Relaxed surfaces of Ga3ScO6 (P21/m)

Miller indices refer to the conventional cell with roughly a = 12.5 Å, b = 3.1 Å, c = 5.9 Å, beta = 103.1°. A slab's termination, or an adsorbate's site, needn't be the most stable one. Unless it was free, the lattice is the bulk crystal's, which may come from another functional.

A (100) slab (6 Ga, 12 O and 2 Sc atoms), relaxed in r2SCAN:
20
Lattice="3.107 0 0 0 5.8828 0 0 0 25.2786" pbc="T T F"
O 0.777 1.031 7.482
O 0.777 3.526 7.511
Ga 2.33 2.274 7.759
Ga 0.777 5.226 8.29
O 2.33 5.24 9.319
O 2.33 2.242 9.657
Ga 0.777 2.294 10.65
Sc 2.33 5.188 11.416
O 0.777 3.89 11.511
O 0.777 0.763 11.67
O 2.33 5.413 13.609
O 2.33 2.286 13.767
Sc 0.777 0.988 13.862
Ga 2.33 3.883 14.629
O 0.777 3.935 15.622
O 0.777 0.936 15.959
Ga 2.33 0.95 16.989
Ga 0.777 3.902 17.519
O 2.33 2.65 17.768
O 2.33 5.145 17.797

A (100) slab (6 Ga, 12 O and 2 Sc atoms), relaxed in r2SCAN:
20
Lattice="3.107 0 0 0 5.8828 0 0 0 25.101" pbc="T T F"
O 2.33 2.424 7.553
O 2.33 5.122 7.568
Sc 0.777 3.771 7.792
Ga 2.33 0.836 8.471
O 0.777 0.848 9.516
O 0.777 3.758 9.803
Ga 2.33 3.784 10.809
Ga 0.777 0.762 11.443
O 2.33 2.128 11.649
O 2.33 5.435 11.597
O 0.777 0.96 13.452
O 0.777 3.536 13.504
Ga 2.33 2.327 13.658
Ga 0.777 5.187 14.292
O 2.33 5.213 15.298
O 2.33 2.24 15.585
Ga 0.777 2.253 16.63
Sc 2.33 5.2 17.309
O 0.777 0.664 17.548
O 0.777 3.849 17.533
